Relaxed point defects in TbBiCu2O2S2 (P4mm)

Each is one defect in a periodic cell, named by the atoms that it adds and removes. Nearby atoms may have rearranged, and its site needn't be the most stable one. Unless it was free, the lattice is the bulk crystal's, which may come from another functional.

Cu in place of one Bi atom (Bi7Cu17O16S16Tb8, charge -1, atomic moments summing to 1 μB), loosely relaxed in r2SCAN:
64
Lattice="-7.661 -7.661 0 7.661 -7.661 0 0 -7.661 8.5032" pbc="T T T"
O 1.9 -7.66 0.057
O -0.011 -5.746 0.056
O 3.821 -5.746 0.058
O 1.901 -3.832 0.056
Tb -0.011 -15.311 1.156
Tb -3.825 -11.468 1.221
Tb -0.012 -11.502 1.156
Tb 3.8 -11.505 1.157
Tb -0.039 -7.681 1.218
Tb 3.835 -7.684 1.221
Tb -3.862 -7.647 1.157
Tb -0.039 -3.81 1.218
S -1.888 -13.406 2.645
S 1.917 -13.405 2.623
S -1.911 -9.576 2.621
S 5.749 -9.575 2.622
S 1.917 -9.605 2.652
S -5.743 -9.546 2.652
S -1.955 -5.745 2.67
S 1.92 -5.745 2.691
Cu 0.04 -17.213 4.143
Cu -3.758 -13.407 4.117
Cu 0.05 -13.408 4.108
Cu -5.736 -11.46 4.144
Cu -1.882 -11.47 4.15
Cu -3.777 -9.569 4.121
Cu 0.04 -9.601 4.143
Cu 3.885 -9.585 4.121
Cu 1.926 -7.693 4.143
Cu 0.011 -5.747 4.115
Cu -1.883 -15.345 4.15
Cu 1.931 -15.287 4.179
Cu 3.825 -13.407 4.196
Cu 1.931 -11.528 4.181
Cu 5.74 -11.48 4.168
Cu -1.92 -7.675 4.165
S -0.012 -19.143 5.507
S -3.831 -15.323 5.504
S -0.004 -15.305 5.527
S 3.826 -15.348 5.534
S -3.831 -11.489 5.503
S -0.004 -11.508 5.527
S 3.825 -11.465 5.535
S -0.012 -7.668 5.507
Bi -1.934 -17.233 7.248
Bi -5.764 -13.406 7.239
Bi -1.934 -9.58 7.247
Bi 1.899 -17.141 7.26
Bi -1.835 -13.406 7.26
Bi 5.634 -13.406 7.261
Bi 1.898 -9.672 7.261
Cu 1.906 -13.407 8.196
O -3.832 -13.406 8.449
O -0.024 -21.067 8.45
O -1.938 -19.147 8.479
O 1.895 -19.143 8.457
O -3.841 -17.238 8.479
O -0.012 -17.23 8.481
O 3.821 -17.235 8.479
O -5.766 -15.33 8.457
O -1.929 -15.32 8.487
O 5.723 -15.326 8.48
O -1.929 -11.491 8.488
O -0.013 -9.583 8.481

Bi in place of one O atom (Bi9Cu16O15S16Tb8, charge +1), loosely relaxed in r2SCAN:
64
Lattice="-7.661 -7.661 0 7.661 -7.661 0 0 -7.661 8.5032" pbc="T T T"
O 0.029 -13.419 0.007
O -1.923 -11.489 0.045
O -1.92 -3.836 0.042
O 0.014 -1.904 0.004
O -0.023 -9.561 0.084
O 3.865 -9.56 0.078
O -3.825 -9.511 0.075
O -1.9 -7.65 0.104
O 5.755 -7.66 0.064
O -3.847 -5.795 0.053
O -0.016 -5.758 0.075
O 3.863 -5.763 0.077
O 1.925 -7.669 0.173
O 1.916 -11.352 0.282
O 1.922 -3.962 0.262
Tb -0.058 -15.326 1.342
Tb -0.034 -11.512 1.29
Tb 3.851 -11.537 1.28
Tb -3.817 -11.437 1.275
Tb -0.012 -7.656 1.33
Tb 3.87 -7.659 1.331
Tb -0.024 -3.807 1.282
Tb -3.71 -7.655 1.443
S 1.936 -13.496 2.63
S -5.731 -9.491 2.632
S -1.867 -13.464 2.666
S -1.915 -9.541 2.68
S 5.798 -9.523 2.66
S -1.918 -5.759 2.687
S 1.933 -5.761 2.748
S 1.944 -9.556 2.755
Cu -2.023 -11.475 3.94
Cu 5.674 -11.485 3.965
Cu 0.11 -17.127 4.134
Cu 0.133 -13.554 4.136
Cu -3.763 -13.409 4.121
Cu 1.882 -11.583 4.056
Cu -5.778 -11.4 4.072
Cu 0.034 -9.563 4.141
Cu 3.913 -9.56 4.127
Cu -2 -7.646 4.15
Cu -1.75 -15.324 4.151
Cu 1.961 -15.336 4.239
Cu 3.789 -13.484 4.173
Cu -3.86 -9.489 4.156
Cu 1.938 -7.65 4.201
Cu 0.034 -5.732 4.151
S -0.211 -11.605 5.311
S -0.184 -19.048 5.367
S 3.87 -11.521 5.415
S -3.802 -11.449 5.415
S -3.656 -15.317 5.456
S -0.109 -7.657 5.487
S 3.818 -15.321 5.646
S 0.058 -15.33 5.667
Bi -5.873 -12.589 6.913
Bi 1.752 -10.434 6.867
Bi -1.964 -17.201 7.382
Bi 1.91 -17.143 7.418
Bi 1.918 -13.525 7.417
Bi -1.964 -13.435 7.373
Bi 5.759 -13.424 7.36
Bi -1.91 -9.555 7.358
Bi -5.629 -15.366 7.533

Bi in place of one O atom (Bi9Cu16O15S16Tb8, charge +3), loosely relaxed in r2SCAN:
64
Lattice="-7.661 -7.661 0 7.661 -7.661 0 0 -7.661 8.5032" pbc="T T T"
O -1.898 -11.533 0.024
O -0.028 -5.795 0.036
O 3.825 -5.79 0.042
O -1.985 -3.873 0.007
O -3.91 -9.562 0.089
O -1.901 -7.715 0.103
O 1.896 -7.675 0.077
O 5.683 -7.711 0.091
O -3.842 -5.932 0.124
O 1.887 -3.921 0.067
O 0.042 -1.896 0.08
O -0.02 -13.602 0.15
Tb 0.076 -11.553 1.118
Tb 3.713 -11.561 1.113
Tb -3.793 -11.531 1.2
Tb -0.107 -3.873 1.181
Tb -0.006 -7.719 1.268
Tb 3.795 -7.719 1.273
Tb -0.238 -15.419 1.471
Tb -3.631 -7.762 1.486
S 1.909 -13.468 2.618
S -1.905 -13.451 2.711
S -1.845 -9.599 2.699
S 1.914 -9.623 2.653
S 5.668 -9.584 2.716
S -5.744 -9.37 2.694
S -1.958 -5.755 2.699
S 1.918 -5.785 2.694
Cu -5.872 -11.376 3.463
Cu -1.638 -11.537 4.002
Cu 5.431 -11.541 4.025
Cu 0.04 -17.223 4.145
Cu 3.734 -13.452 4.148
Cu 0.141 -13.441 4.141
Cu 1.932 -11.535 4.087
Cu -3.844 -9.617 4.119
Cu -0.123 -5.716 4.099
Cu -1.925 -15.416 4.228
Cu -3.682 -13.436 4.171
Cu 0.117 -9.58 4.202
Cu 3.746 -9.585 4.222
Cu -1.949 -7.744 4.181
Cu 1.905 -7.657 4.194
Cu 1.914 -15.347 4.353
S -0.469 -18.976 5.491
S -3.371 -11.355 5.508
S -0.022 -7.633 5.52
S -3.867 -15.311 5.564
S -0.059 -15.27 5.583
S 3.862 -15.304 5.588
S 0.091 -11.516 5.6
S 3.709 -11.515 5.625
Bi -5.752 -12.424 5.883
Bi 1.879 -9.917 7.186
Bi -1.968 -17.265 7.34
Bi 1.894 -17.139 7.316
Bi -1.926 -13.509 7.343
Bi 1.896 -13.479 7.311
Bi -1.921 -9.593 7.323
Bi 5.714 -13.503 7.352
Bi -5.755 -14.446 7.821
O 1.894 -19.174 8.31
O 3.805 -17.251 8.493
O -0.006 -17.249 8.491

Bi in place of one O atom (Bi9Cu16O15S16Tb8, charge +5), loosely relaxed in r2SCAN:
64
Lattice="-7.661 -7.661 0 7.661 -7.661 0 0 -7.661 8.5032" pbc="T T T"
O -1.967 -11.428 0.049
O 5.668 -7.661 0.027
O -1.967 -3.891 0.049
O 0.042 -9.57 0.083
O 3.815 -9.596 0.098
O -3.832 -9.286 0.087
O 1.952 -7.659 0.127
O -3.826 -6.032 0.091
O 0.041 -5.75 0.085
O 3.816 -5.725 0.101
O -1.807 -7.66 0.208
Tb -0.133 -15.322 1.218
Tb 3.749 -11.607 1.164
Tb -0.03 -11.523 1.23
Tb -3.91 -11.373 1.165
Tb -0.032 -3.799 1.232
Tb 3.845 -7.661 1.338
Tb 0.084 -7.661 1.355
Tb -3.473 -7.662 1.779
S 1.94 -13.515 2.587
S -5.719 -9.467 2.588
S -1.882 -13.432 2.739
S 1.941 -9.637 2.724
S 5.783 -9.547 2.745
S 1.939 -5.685 2.727
S -1.877 -9.625 2.788
S -1.874 -5.697 2.787
Cu 0.143 -17.086 4.049
Cu 0.132 -13.546 4.042
Cu 1.912 -11.627 4.024
Cu -5.758 -11.357 4.021
Cu -3.811 -13.383 4.146
Cu -2.078 -11.523 4.104
Cu 5.584 -11.464 4.109
Cu 0.04 -9.596 4.129
Cu 3.85 -9.604 4.145
Cu 1.94 -7.669 4.138
Cu 0.036 -5.732 4.129
Cu -1.755 -15.317 4.16
Cu 1.98 -15.313 4.248
Cu 3.827 -13.393 4.223
Cu -3.853 -9.596 4.22
Cu -1.831 -7.673 4.293
S -0.134 -18.967 5.426
S -3.74 -15.323 5.438
S -0.135 -11.67 5.425
S 0.035 -15.318 5.624
S 3.864 -15.324 5.57
S -3.927 -11.495 5.568
S 3.735 -11.489 5.569
S 0.065 -7.661 5.552
Bi -6.169 -12.775 6.766
Bi 1.484 -10.215 6.771
Bi 5.633 -13.405 7.342
Bi -2.028 -9.58 7.342
Bi -1.846 -17.162 7.408
Bi 1.927 -17.116 7.353
Bi -1.841 -13.48 7.407
Bi 1.927 -13.522 7.353
Bi -5.04 -15.312 7.655
O -0.024 -21.101 8.46
O 1.873 -19.127 8.46
O 1.874 -11.515 8.465
O -0.022 -9.544 8.458

Bi in place of one O atom (Bi9Cu16O15S16Tb8, charge -1), loosely relaxed in r2SCAN:
64
Lattice="-7.661 -7.661 0 7.661 -7.661 0 0 -7.661 8.5032" pbc="T T T"
O -1.982 -7.661 0.048
O 1.845 -11.446 0.065
O 3.834 -9.581 0.069
O -0.018 -9.527 0.056
O 1.883 -7.661 0.141
O -0.018 -5.795 0.057
O 3.834 -5.741 0.068
O 1.844 -3.875 0.066
O 5.591 -7.661 0.177
O -0.293 -13.343 0.4
O -0.296 -1.98 0.403
Tb -4.024 -7.662 1.058
Tb -3.879 -11.45 1.225
Tb 3.782 -11.533 1.225
Tb -0.054 -11.451 1.287
Tb -0.054 -3.872 1.289
Tb -0.108 -7.661 1.369
Tb 3.764 -7.661 1.357
Tb -0.265 -15.321 1.554
S -2.114 -9.627 2.478
S -2.113 -5.693 2.478
S 1.849 -13.492 2.605
S 2.061 -9.711 2.627
S -5.811 -9.491 2.606
S 2.064 -5.611 2.628
S -1.984 -13.402 2.83
S 5.676 -9.578 2.831
Cu -2.329 -7.659 3.754
Cu 5.994 -11.765 4.035
Cu -1.669 -11.216 4.037
Cu 0.02 -17.204 4.138
Cu 3.723 -13.537 4.064
Cu 0.022 -13.44 4.138
Cu 2.071 -11.69 4.138
Cu -5.588 -11.29 4.14
Cu -3.931 -9.448 4.069
Cu 1.878 -15.326 4.231
Cu -3.833 -13.355 4.235
Cu 3.826 -9.628 4.235
Cu -1.868 -15.318 4.27
Cu 0.416 -9.817 4.259
S -0.154 -7.66 4.252
Cu 2.118 -7.663 4.281
Cu 0.418 -5.504 4.255
S 4.106 -11.676 5.363
S -3.555 -11.308 5.367
S 0.041 -19.057 5.541
S 0.04 -11.588 5.541
S -3.74 -15.322 5.585
S 0.027 -15.322 5.624
S 3.809 -15.322 5.593
Bi -5.463 -12.9 6.869
Bi 2.195 -10.083 6.869
Bi -1.89 -17.213 7.326
Bi -1.891 -13.431 7.327
Bi 1.922 -17.162 7.386
Bi 1.922 -13.482 7.387
Bi 5.797 -13.446 7.435
Bi -1.865 -9.537 7.435
Bi 0.858 -7.666 7.407
O -3.888 -17.221 8.419
O -3.888 -13.424 8.42
O -1.968 -19.09 8.496
O -1.969 -11.554 8.497

Bi in place of one O atom (Bi9Cu16O15S16Tb8, charge +2, atomic moments summing to 0.8 μB), loosely relaxed in r2SCAN:
64
Lattice="-7.661 -7.661 0 7.661 -7.661 0 0 -7.661 8.5032" pbc="T T T"
O -1.928 -11.49 0.004
O 1.895 -11.491 0.046
O -0.013 -9.602 0.014
O 3.815 -9.595 0.016
O -0.016 -5.76 0
O 3.812 -5.753 0.01
O 1.892 -3.844 0.016
O -3.889 -9.502 0.063
O -1.872 -7.704 0.071
O 5.656 -7.685 0.073
O 0.033 -1.829 0.073
O -0.146 -13.538 0.198
O -3.717 -5.877 0.184
Tb -0.062 -3.823 1.138
Tb -3.835 -11.478 1.169
Tb 0.024 -11.524 1.201
Tb 3.76 -11.528 1.199
Tb 0.033 -7.705 1.197
Tb 3.752 -7.703 1.2
Tb -0.285 -15.386 1.489
Tb -3.585 -7.732 1.491
S -5.73 -9.338 2.636
S 1.91 -5.706 2.568
S -1.927 -13.387 2.686
S 1.907 -13.374 2.734
S -1.892 -9.631 2.702
S 1.908 -9.584 2.657
S 5.71 -9.603 2.698
S -1.931 -5.711 2.674
Cu -5.956 -11.322 3.516
Cu -3.773 -13.75 3.874
Cu -0.054 -6.038 3.861
Cu 0.087 -17.164 4.148
Cu 0.008 -9.681 4.142
Cu 3.862 -9.697 4.13
Cu -3.921 -9.609 4.13
Cu -1.892 -15.491 4.246
Cu 0.009 -13.41 4.171
Cu 3.847 -13.423 4.174
Cu -1.928 -11.622 4.176
Cu 1.914 -11.553 4.233
Cu 5.725 -11.624 4.176
Cu -1.967 -7.825 4.211
Cu 1.916 -15.245 4.276
Cu 1.92 -7.975 4.279
S -3.822 -15.33 5.52
S -0.038 -7.654 5.485
S -0.184 -18.91 5.57
S -0.039 -15.264 5.58
S 3.842 -15.29 5.575
S -0.022 -11.483 5.584
S 3.818 -11.481 5.589
Bi -5.7 -12.887 5.673
S -3.618 -11.263 5.658
Bi 1.891 -9.697 7.208
Bi -1.93 -17.253 7.32
Bi 1.898 -17.3 7.33
Bi -1.924 -13.455 7.341
Bi 5.708 -13.455 7.345
Bi 1.898 -13.421 7.271
Bi -1.944 -9.574 7.313
Bi -5.77 -14.298 8.116
O 1.893 -15.336 8.482
O -1.957 -11.486 8.501

Bi in place of one O atom (Bi9Cu16O15S16Tb8, charge +4, atomic moments summing to 0.8 μB), loosely relaxed in r2SCAN:
64
Lattice="-7.661 -7.661 0 7.661 -7.661 0 0 -7.661 8.5032" pbc="T T T"
O -1.96 -11.438 0.037
O 5.677 -7.663 0.049
O -1.962 -3.886 0.038
O 0.034 -9.569 0.063
O 3.816 -9.592 0.092
O -3.853 -9.316 0.093
O 1.948 -7.661 0.116
O -3.846 -6.006 0.105
O 0.034 -5.755 0.066
O 3.819 -5.729 0.093
O -1.824 -7.663 0.218
Tb 3.752 -11.6 1.168
Tb -0.008 -11.536 1.194
Tb -3.907 -11.381 1.166
Tb -0.014 -3.791 1.2
Tb -0.151 -15.325 1.308
Tb 0.084 -7.664 1.34
Tb 3.835 -7.661 1.331
Tb -3.504 -7.667 1.776
S 1.946 -13.487 2.622
S -5.715 -9.494 2.623
S -1.866 -13.426 2.712
S 1.941 -9.631 2.711
S 5.79 -9.558 2.709
S 1.942 -5.691 2.712
S -1.874 -9.633 2.77
S -1.878 -5.694 2.769
Cu 1.914 -11.614 4.025
Cu -5.75 -11.367 4.022
Cu 0.102 -17.089 4.065
Cu 0.105 -13.546 4.065
Cu -3.789 -13.416 4.131
Cu -2.038 -11.535 4.082
Cu 5.598 -11.452 4.074
Cu 0.043 -9.603 4.13
Cu 3.864 -9.568 4.136
Cu 0.039 -5.718 4.123
Cu -1.809 -15.324 4.191
Cu 1.967 -15.319 4.244
Cu 3.826 -13.391 4.221
Cu -3.836 -9.592 4.222
Cu 1.946 -7.66 4.186
Cu -1.851 -7.668 4.284
S -0.152 -18.972 5.424
S -0.129 -11.661 5.441
S -3.747 -15.323 5.472
S -3.88 -11.499 5.545
S 0.039 -7.659 5.53
S 0.036 -15.317 5.624
S 3.858 -15.321 5.567
S 3.771 -11.484 5.555
Bi -6.085 -12.787 6.686
Bi 1.58 -10.173 6.716
Bi 1.924 -17.12 7.348
Bi 1.927 -13.523 7.348
Bi -1.901 -17.145 7.403
Bi -1.894 -13.502 7.405
Bi 5.668 -13.419 7.358
Bi -1.998 -9.567 7.357
Bi -5.245 -15.299 7.921
O 1.891 -19.139 8.43
O 1.887 -11.508 8.434
O 0.011 -21.133 8.458
O 0.007 -9.519 8.457

Bi in place of one S atom (Bi9Cu16O16S15Tb8, charge -1), loosely relaxed in r2SCAN:
64
Lattice="-7.661 -7.661 0 7.661 -7.661 0 0 -7.661 8.5032" pbc="T T T"
O -0.004 -13.422 0.039
O -1.915 -11.505 0.025
O 1.893 -11.509 0.03
O -3.845 -9.567 0.02
O -0.005 -9.589 0.025
O 3.842 -9.565 0.018
O -5.771 -7.662 0.048
O -1.938 -7.661 0.027
O 1.912 -7.661 0.032
O 5.748 -7.662 0.046
O -3.846 -5.755 0.022
O 3.844 -5.758 0.018
O -0.007 -5.736 0.025
O -1.917 -3.817 0.026
O 1.893 -3.812 0.031
O -0.006 -1.9 0.04
Tb -3.842 -11.494 1.194
Tb -0.015 -11.486 1.217
Tb 3.82 -11.491 1.197
Tb -3.837 -7.662 1.219
Tb -0.013 -7.662 1.207
Tb 3.809 -7.66 1.212
Tb -0.014 -3.838 1.215
Tb -0.012 -15.322 1.268
S 1.975 -13.367 2.639
S -1.959 -13.349 2.642
S -5.684 -9.617 2.636
S 5.702 -9.633 2.64
S -1.894 -9.566 2.667
S 1.919 -9.569 2.671
S -1.895 -5.757 2.667
S 1.919 -5.753 2.671
Cu 0.033 -17.41 3.934
Cu 0.031 -13.24 3.939
Cu -2.096 -15.317 3.963
Cu 2.111 -15.323 3.957
Cu 3.903 -13.401 4.142
Cu -3.76 -9.582 4.14
Cu 0.036 -9.55 4.136
Cu 0.035 -5.774 4.137
Cu -3.821 -13.4 4.156
Cu -5.727 -11.514 4.174
Cu -1.899 -11.475 4.179
Cu 1.932 -11.471 4.171
Cu 5.763 -11.509 4.178
Cu 3.847 -9.581 4.151
Cu -1.885 -7.664 4.171
Cu 1.903 -7.663 4.178
S 0.004 -19.204 5.546
S 3.873 -15.322 5.548
S -3.83 -11.483 5.537
S 3.83 -11.496 5.535
S 0.002 -11.44 5.545
S -3.877 -15.323 5.553
Bi -0.005 -15.328 5.567
S -0.005 -7.662 5.569
Bi -1.921 -17.225 7.268
Bi 1.883 -17.222 7.26
Bi -5.759 -13.415 7.319
Bi -1.923 -13.42 7.268
Bi 1.884 -13.42 7.263
Bi 5.738 -13.414 7.317
Bi -1.922 -9.571 7.316
Bi 1.898 -9.573 7.319

Bi in place of one Cu atom (Bi9Cu15O16S16Tb8, charge +2), loosely relaxed in r2SCAN:
64
Lattice="-7.661 -7.661 0 7.661 -7.661 0 0 -7.661 8.5032" pbc="T T T"
O 0.001 -13.384 0.011
O -1.947 -11.472 0.018
O 5.734 -7.658 0.03
O -1.948 -3.842 0.014
O 0 -1.932 0.007
Tb -3.809 -7.657 1.115
Tb -0.049 -15.32 1.173
Tb -3.858 -11.507 1.216
Tb 3.803 -11.468 1.214
Tb -0.05 -11.447 1.211
Tb -0.018 -7.657 1.183
Tb 3.786 -7.658 1.206
Tb -0.052 -3.869 1.206
S 1.77 -13.265 2.543
S -5.897 -9.719 2.535
S -1.972 -13.39 2.635
S 1.878 -9.571 2.649
S 5.687 -9.589 2.635
S -1.935 -9.539 2.606
S -1.937 -5.767 2.61
S 1.876 -5.752 2.647
Cu -2.059 -15.319 4.041
Cu -0.03 -17.234 4.131
Cu -3.894 -13.414 4.11
Cu -0.025 -13.418 4.136
Cu 1.942 -11.565 4.147
Cu -5.729 -11.425 4.138
Cu 0.019 -9.621 4.118
Cu 3.772 -9.565 4.109
Cu 1.895 -7.665 4.143
Cu -1.698 -7.646 4.081
Cu 0.032 -5.703 4.126
Cu -1.889 -11.689 4.222
Cu 5.781 -11.308 4.209
Bi 2.08 -15.329 4.288
Cu 4.346 -13.338 4.401
Cu -3.289 -9.628 4.407
S -0.009 -19.15 5.53
S -3.872 -15.318 5.529
S -0.264 -15.323 5.513
S -3.882 -11.485 5.516
S -0.008 -11.492 5.525
S 3.788 -11.482 5.526
S 0.053 -7.661 5.559
S 4.24 -15.313 5.716
Bi -1.97 -17.259 7.265
Bi 1.901 -17.277 7.325
Bi -5.783 -13.413 7.261
Bi -1.972 -13.377 7.263
Bi 1.902 -13.361 7.325
Bi 5.771 -13.388 7.317
Bi -1.89 -9.584 7.315
Bi 1.88 -9.564 7.26
O 1.888 -19.13 8.501
O -3.862 -17.249 8.49
O -0.022 -17.224 8.467
O 3.817 -17.235 8.496
O -5.771 -15.319 8.496
O -1.936 -15.317 8.451
O 1.895 -15.319 8.491
O -3.862 -13.387 8.489
O -0.023 -13.414 8.465
O 3.817 -13.401 8.499
O 1.888 -11.508 8.5

Bi in place of one Cu atom (Bi9Cu15O16S16Tb8, charge +1, atomic moments summing to 0.8 μB), loosely relaxed in r2SCAN:
64
Lattice="-7.661 -7.661 0 7.661 -7.661 0 0 -7.661 8.5032" pbc="T T T"
O -0.014 -13.383 0.027
O -1.968 -11.463 0.019
O -5.803 -7.658 0.016
O 5.732 -7.658 0.048
O -1.969 -3.853 0.017
O -0.015 -1.934 0.026
Tb -3.841 -7.659 1.137
Tb -0.069 -15.32 1.217
Tb -3.889 -11.512 1.201
Tb 3.772 -11.466 1.2
Tb -0.07 -11.428 1.199
Tb -0.029 -7.658 1.171
Tb 3.773 -7.659 1.199
Tb -0.071 -3.89 1.195
S 1.69 -13.197 2.532
S -5.974 -9.789 2.527
S -2.007 -13.391 2.628
S 1.861 -9.551 2.632
S 5.656 -9.587 2.629
S -1.911 -9.528 2.593
S -1.91 -5.778 2.598
S 1.859 -5.769 2.631
Cu -2.037 -15.319 4.041
Bi 2.351 -15.33 4.108
Cu -3.9 -13.43 4.106
Cu -5.739 -11.462 4.138
Cu 1.927 -11.52 4.137
Cu 0.018 -9.637 4.129
Cu 3.766 -9.551 4.106
Cu 1.872 -7.664 4.109
Cu -1.613 -7.647 4.082
Cu 0.036 -5.675 4.141
Cu 0.052 -17.156 4.198
Cu 0.058 -13.483 4.198
Cu 5.802 -11.204 4.249
Cu -1.862 -11.784 4.255
Cu 4.473 -13.316 4.43
Cu -3.163 -9.66 4.439
S -0.012 -19.149 5.547
S -3.912 -15.319 5.535
S -3.891 -11.484 5.499
S -0.011 -11.485 5.541
S 3.771 -11.49 5.503
S -0.314 -15.317 5.569
S 0.089 -7.658 5.598
S 4.317 -15.316 5.748
Bi -1.984 -17.223 7.249
Bi -1.985 -13.416 7.247
Bi 1.882 -17.252 7.277
Bi -5.802 -13.419 7.277
Bi 1.884 -13.388 7.277
Bi 5.765 -13.381 7.334
Bi -1.896 -9.595 7.334
Bi 1.86 -9.559 7.276
O -0.034 -17.212 8.439
O -0.035 -13.428 8.435
O 1.867 -19.108 8.477
O -3.887 -17.249 8.499
O 3.801 -17.233 8.484
O -1.957 -15.318 8.469
O 1.887 -15.32 8.475
O -3.887 -13.39 8.5
O 3.802 -13.406 8.485
O 1.868 -11.531 8.476
